Relaxed crystal structures

Hf3SnN2 (P-6m2), relaxed in r2SCAN:
{"group": "P-6m2", "cell": {"a": 3.199, "c": 10.05}, "sites": [["Hf", "1a", 0, 0, 0], ["N", "2h", "1/3", "2/3", 0.1361], ["Hf", "2i", "2/3", "1/3", 0.262], ["Sn", "1b", 0, 0, 0.5]]}

Hf3Au2N2 (P3m1), relaxed in r2SCAN:
{"group": "P3m1", "cell": {"a": 3.192, "c": 12.004}, "sites": [["Hf", "1a", 0, 0, 0], ["N", "1b", "1/3", "2/3", 0.1214], ["Hf", "1a", 0, 0, 0.2395], ["N", "1c", "2/3", "1/3", 0.3439], ["Hf", "1b", "1/3", "2/3", 0.4527], ["Au", "1a", 0, 0, 0.6324], ["Au", "1c", "2/3", "1/3", 0.8213]]}

AuHf3N2 (P63/mmc), relaxed in r2SCAN:
{"group": "P6_3/mmc", "cell": {"a": 3.25, "c": 18.929}, "sites": [["Hf", "2a", 0, 0, 0], ["Hf", "4f", "1/3", "2/3", 0.1341], ["Au", "2b", 0, 0, 0.25], ["N", "4f", "1/3", "2/3", 0.569]]}

Hf2PdN (P4/nmm), relaxed in r2SCAN:
{"group": "P4/nmm", "origin": 2, "cell": {"a": 3.314, "c": 10.878}, "sites": [["Hf", "2c", 0.25, 0.25, 0.0982], ["N", "2c", 0.25, 0.25, 0.8983], ["Hf", "2c", 0.25, 0.25, 0.6987], ["Pd", "2c", 0.25, 0.25, 0.4228]]}

Hf3Au2N2 (Pmmn), relaxed in r2SCAN:
{"group": "Pmmn", "origin": 2, "cell": {"a": 3.214, "b": 4.502, "c": 14.27}, "sites": [["Hf", "2a", 0.25, 0.25, 0.0623], ["Hf", "2a", 0.25, 0.25, 0.8361], ["Hf", "2a", 0.25, 0.25, 0.2834], ["N", "2b", 0.25, 0.75, 0.0523], ["N", "2b", 0.25, 0.75, 0.8289], ["Au", "2a", 0.25, 0.25, 0.6445], ["Au", "2b", 0.25, 0.75, 0.5344]]}

AuHf3N2 (Cmcm), relaxed in r2SCAN:
{"group": "Cmcm", "cell": {"a": 3.204, "b": 23.673, "c": 4.493}, "sites": [["Hf", "4c", 0, 0.2129, 0.25], ["Hf", "4c", 0, 0.3495, 0.25], ["Hf", "4c", 0, 0.0791, 0.25], ["N", "4c", 0, 0.7814, 0.25], ["N", "4c", 0, 0.6472, 0.25], ["Au", "4c", 0, 0.4665, 0.25]]}

Hf11Au6N6 (Pmmn), relaxed in r2SCAN:
{"group": "Pmmn", "origin": 2, "cell": {"a": 3.213, "b": 4.509, "c": 48.444}, "sites": [["Hf", "2a", 0.25, 0.25, 0.0181], ["Hf", "2a", 0.25, 0.25, 0.9515], ["Hf", "2a", 0.25, 0.25, 0.0834], ["Hf", "2b", 0.25, 0.75, 0.1598], ["Hf", "2b", 0.25, 0.75, 0.8036], ["Hf", "2b", 0.25, 0.75, 0.2237], ["Hf", "2b", 0.25, 0.75, 0.7398], ["Hf", "2a", 0.25, 0.25, 0.664], ["Hf", "2a", 0.25, 0.25, 0.3727], ["Hf", "2a", 0.25, 0.25, 0.6001], ["Hf", "2a", 0.25, 0.25, 0.4368], ["N", "2b", 0.25, 0.75, 0.0153], ["N", "2b", 0.25, 0.75, 0.9499], ["N", "2a", 0.25, 0.25, 0.8083], ["N", "2a", 0.25, 0.25, 0.2284], ["N", "2b", 0.25, 0.75, 0.368], ["N", "2b", 0.25, 0.75, 0.5952], ["Au", "2a", 0.25, 0.25, 0.8944], ["Au", "2b", 0.25, 0.75, 0.8617], ["Au", "2b", 0.25, 0.75, 0.2818], ["Au", "2a", 0.25, 0.25, 0.3146], ["Au", "2a", 0.25, 0.25, 0.5428], ["Au", "2b", 0.25, 0.75, 0.5101]]}

Hf11Au6N6 (Cmcm), relaxed in r2SCAN:
{"group": "Cmcm", "cell": {"a": 3.208, "b": 95.988, "c": 4.533}, "sites": [["Hf", "4c", 0, 0.4809, 0.25], ["Hf", "4c", 0, 0.0375, 0.25], ["Hf", "4c", 0, 0.4487, 0.25], ["Hf", "4c", 0, 0.0697, 0.25], ["Hf", "4c", 0, 0.8919, 0.25], ["Hf", "4c", 0, 0.6258, 0.25], ["Hf", "4c", 0, 0.8591, 0.25], ["Hf", "4c", 0, 0.6592, 0.25], ["Hf", "4c", 0, 0.8257, 0.25], ["Hf", "4c", 0, 0.6922, 0.25], ["Hf", "4c", 0, 0.2719, 0.25], ["N", "4c", 0, 0.9648, 0.25], ["N", "4c", 0, 0.5536, 0.25], ["N", "4c", 0, 0.3752, 0.25], ["N", "4c", 0, 0.1423, 0.25], ["N", "4c", 0, 0.3421, 0.25], ["N", "4c", 0, 0.1755, 0.25], ["Au", "4c", 0, 0.0082, 0.25], ["Au", "4c", 0, 0.4194, 0.25], ["Au", "4c", 0, 0.5969, 0.25], ["Au", "4c", 0, 0.7969, 0.25], ["Au", "4c", 0, 0.2198, 0.25], ["Au", "4c", 0, 0.7463, 0.25]]}
